Relaxed structures from a DFT study of C substituting for Si at the (011) twin boundary in C54 TiSi2

They can include metastable forms and reference structures, such as a clean host or a free molecule. Learned potentials proposed many of the starting structures, and made any amorphous part.

A bicrystal and its third vector (CSi127Ti64), relaxed in r2SCAN:
192
Lattice="9.5577 5.9227 0.0014 -9.5577 5.9227 0.004 -0.0032 0.0109 23.8447" pbc="T T T"
Ti -5.418 7.633 0.004
Si -3.001 2.648 1.154
Si 1.776 2.649 1.153
Si -6.559 5.609 1.152
Si -1.781 5.609 1.153
Si 3 5.61 1.153
Si 7.778 5.611 1.15
Si -3 8.571 1.154
Si 1.777 8.573 1.154
Si 0.602 0.649 1.992
Si -5.383 3.611 1.992
Si -0.606 3.609 1.99
Si 4.173 3.609 1.99
Si -4.175 6.57 1.992
Si 0.603 6.572 1.991
Si 5.383 6.571 1.992
Si -0.606 9.533 1.992
Ti -1.78 1.575 3.029
Ti -3.002 4.535 3.029
Ti 1.777 4.536 3.025
Ti 6.554 4.534 3.023
Ti -6.557 7.496 3.027
Ti -1.778 7.497 3.027
Ti 3.001 7.496 3.023
Ti 1.777 10.459 3.026
Si 0.586 2.511 3.981
Si -5.369 5.47 3.979
Si -0.59 5.469 3.977
Si 4.188 5.47 3.98
Si -4.19 8.428 3.976
Si 0.591 8.431 3.974
Si 5.367 8.427 3.98
Si -0.594 11.39 3.976
Si -1.788 3.522 5.028
Si 2.991 3.519 5.016
Si -7.772 6.484 5.02
Si -2.99 6.488 5.024
Si 1.787 6.481 5.014
Si 6.562 6.475 5.024
Si -1.792 9.442 5.02
Si 2.995 9.439 5.016
Ti -0.603 1.473 5.973
Ti -4.181 4.44 5.973
Ti 0.595 4.443 5.974
Ti 5.376 4.429 5.965
Ti -5.371 7.406 5.979
Ti -0.597 7.405 5.967
Ti 4.187 7.396 5.979
Ti 0.594 10.368 5.968
Si -2.997 2.387 6.937
Si 1.777 2.392 6.922
Si 7.751 5.344 6.937
Si -6.568 5.368 6.919
Si -1.786 5.378 6.935
Si 2.991 5.36 6.923
Si 1.782 8.327 6.921
Si -2.978 8.328 6.953
Si 0.576 0.449 7.978
Si -5.375 3.411 7.954
Si -0.603 3.408 7.963
Si 4.188 3.413 7.964
Si 5.381 6.326 7.976
Si -4.182 6.379 7.968
Si 0.576 6.382 7.962
Si -0.574 9.362 7.951
Ti -1.768 1.354 8.921
Ti -3.01 4.342 8.903
Ti 1.763 4.349 8.905
Ti -6.559 7.305 8.91
Ti 3.001 7.306 8.906
Ti 1.772 10.279 8.913
Ti 6.605 4.28 9.039
Ti -1.778 7.411 9.014
Si 0.591 2.304 9.933
Si -5.393 5.275 9.936
Si -0.627 5.297 9.929
Si 4.16 5.269 9.945
Si -4.224 8.204 9.942
Si 0.644 8.248 9.929
Si 5.373 8.246 9.929
Si -0.709 11.029 10.036
Si -1.779 3.273 10.761
Si 2.979 3.265 10.766
Si -7.808 6.236 10.772
Si -3.032 6.211 10.766
Si 1.776 6.232 10.762
Si 6.522 6.288 10.785
Si 3.004 9.198 10.769
C -1.738 9.357 10.932
Ti -0.691 7.268 11.841
Ti -0.647 1.256 11.921
Ti -4.147 4.213 11.923
Ti 0.628 4.222 11.911
Ti 5.445 4.208 11.866
Ti -5.447 7.166 11.93
Ti 4.135 7.185 11.92
Ti 0.637 10.128 11.918
Si -1.782 9.322 12.854
Si -1.782 3.288 13.068
Si 2.991 3.283 13.065
Si -7.793 6.249 13.075
Si -3.021 6.24 13.061
Si 1.758 6.255 13.061
Si 6.548 6.251 13.074
Si 2.998 9.205 13.072
Si 0.598 2.329 13.901
Si -5.392 5.284 13.91
Si -0.623 5.31 13.876
Si 4.175 5.279 13.882
Si 5.376 8.246 13.912
Si -4.171 8.253 13.874
Si 0.573 8.258 13.872
Si -0.6 11.209 13.907
Ti -1.78 1.402 14.932
Ti -3.011 4.364 14.931
Ti 1.768 4.372 14.926
Ti 6.567 4.353 14.891
Ti -6.561 7.328 14.936
Ti 2.991 7.319 14.926
Ti -1.792 7.359 14.887
Ti 1.769 10.285 14.93
Si 0.59 0.473 15.885
Si -5.379 3.427 15.88
Si -0.6 3.438 15.873
Si 4.19 3.438 15.867
Si -4.19 6.397 15.876
Si 0.57 6.4 15.87
Si 5.364 6.375 15.876
Si -0.601 9.363 15.864
Si -3.002 2.417 16.918
Si 1.782 2.426 16.918
Si -6.571 5.383 16.918
Si -1.795 5.389 16.913
Si 2.986 5.379 16.917
Si 7.76 5.378 16.912
Si -2.991 8.346 16.91
Si 1.775 8.341 16.914
Ti -0.605 1.501 17.87
Ti -4.19 4.462 17.87
Ti 0.589 4.464 17.869
Ti 5.369 4.458 17.867
Ti -5.38 7.424 17.873
Ti -0.604 7.425 17.87
Ti 4.175 7.419 17.871
Ti 0.588 10.383 17.869
Si -1.795 3.543 18.821
Si 2.986 3.541 18.826
Si -7.779 6.501 18.83
Si -2.998 6.505 18.824
Si 1.779 6.503 18.824
Si 6.557 6.498 18.826
Si -1.796 9.463 18.824
Si 2.984 9.461 18.824
Si 0.582 2.53 19.866
Si -5.376 5.49 19.864
Si -0.596 5.492 19.865
Si 4.182 5.49 19.867
Si -4.197 8.451 19.867
Si 0.582 8.452 19.867
Si 5.361 8.451 19.866
Si -0.597 11.412 19.866
Ti -1.786 1.595 20.817
Ti -3.008 4.557 20.816
Ti 1.771 4.557 20.819
Ti 6.549 4.556 20.815
Ti -6.564 7.518 20.823
Ti -1.785 7.518 20.819
Ti 2.993 7.517 20.819
Ti 1.771 10.48 20.818
Si 0.597 0.67 21.852
Si -5.391 3.631 21.851
Si -0.612 3.632 21.85
Si 4.167 3.631 21.853
Si -4.182 6.593 21.852
Si 0.597 6.594 21.852
Si 5.376 6.593 21.852
Si -0.612 9.555 21.852
Si -3.008 2.67 22.689
Si 1.77 2.67 22.69
Si -6.564 5.631 22.689
Si -1.786 5.631 22.69
Si 2.993 5.632 22.691
Si 7.772 5.632 22.687
Si -3.008 8.593 22.691
Si 1.771 8.594 22.69
Ti -0.642 1.722 23.842
Ti -4.145 4.683 23.843
Ti 0.633 4.683 23.844
Ti 5.413 4.683 23.841
Ti -0.643 7.644 23.844
Ti 4.138 7.644 23.845
Ti 0.633 10.606 23.845
